Relaxed structures: Fm-3m CaF2(110) on Pm-3m TlCl(110)

1 cell of CaF2(110) on 1 of TlCl(110), with [1-10] along [001]; the film is strained by −1.1% and −1.1% in the plane and +1.0% along its normal. The learned potential PET-MAD placed the film on the substrate, for up to three pairs of terminations. DFT then relaxed up to 6 Å on each side of the interface, with the rest of the substrate held and the rest of the film rigid, and the same atoms of each slab alone.

The interface (10 Ca, 7 Cl, 20 F and 7 Tl atoms), relaxed in r2SCAN+rVV10:
44
Lattice="3.7962 0 0 0 5.3686 0 0 0 50.4" pbc="T T F"
Cl 1.888 2.689 7.139
Tl 3.785 5.367 7.071
Cl 1.896 0 9.698
Tl 0.003 2.684 9.754
Tl 0 0 12.505
Cl 1.898 2.684 12.505
Cl 1.898 0 15.189
Tl 0 2.684 15.189
Tl 0 0 17.873
Cl 1.898 2.684 17.873
Tl 0.001 2.689 20.527
Cl 1.9 0.005 20.598
Cl 1.901 2.696 23.195
Tl 0.004 0.013 23.376
F 0.004 1.371 25.823
F 0.004 4.031 25.822
Ca 1.903 2.701 25.941
Ca 0.005 0.018 27.731
F 1.903 1.362 27.79
F 1.903 4.043 27.789
F 0.005 1.353 29.702
Ca 1.903 2.704 29.723
F 0.005 4.055 29.702
Ca 0.005 0.02 31.64
F 1.903 1.371 31.64
F 1.903 4.038 31.64
F 0.005 1.353 33.579
Ca 1.903 2.704 33.579
F 0.005 4.055 33.579
Ca 0.005 0.02 35.518
F 1.903 1.371 35.518
F 1.903 4.038 35.517
F 0.005 1.353 37.456
Ca 1.903 2.704 37.456
F 0.005 4.055 37.456
Ca 0.005 0.019 39.374
F 1.904 1.372 39.405
F 1.904 4.034 39.406
F 0.007 1.359 41.311
F 0.006 4.047 41.311
Ca 1.904 2.703 41.41
Ca 0.008 0.018 43.109
F 1.906 1.304 43.288
F 1.906 4.098 43.295

The strained slab of Fm-3m CaF2(110) alone (10 Ca and 20 F atoms), relaxed in r2SCAN+rVV10:
30
Lattice="3.7962 0 0 0 5.3686 0 0 0 30.72" pbc="T T F"
F 0.005 1.416 6.639
F 0.005 3.999 6.64
Ca 1.903 2.708 6.805
Ca 0.005 0.024 8.512
F 1.903 1.368 8.607
F 1.903 4.048 8.607
F 0.004 1.356 10.511
Ca 1.902 2.708 10.543
F 0.004 4.06 10.511
Ca 0.004 0.024 12.452
F 1.902 1.375 12.452
F 1.902 4.042 12.452
F 0.004 1.357 14.391
Ca 1.902 2.709 14.391
F 0.004 4.059 14.391
Ca 0.004 0.024 16.329
F 1.902 1.375 16.329
F 1.902 4.042 16.329
F 0.004 1.357 18.268
Ca 1.902 2.709 18.268
F 0.004 4.059 18.268
Ca 0.004 0.024 20.186
F 1.903 1.376 20.217
F 1.903 4.038 20.217
F 0.006 1.363 22.122
F 0.005 4.052 22.123
Ca 1.903 2.707 22.222
Ca 0.007 0.022 23.921
F 1.905 1.309 24.1
F 1.905 4.103 24.107
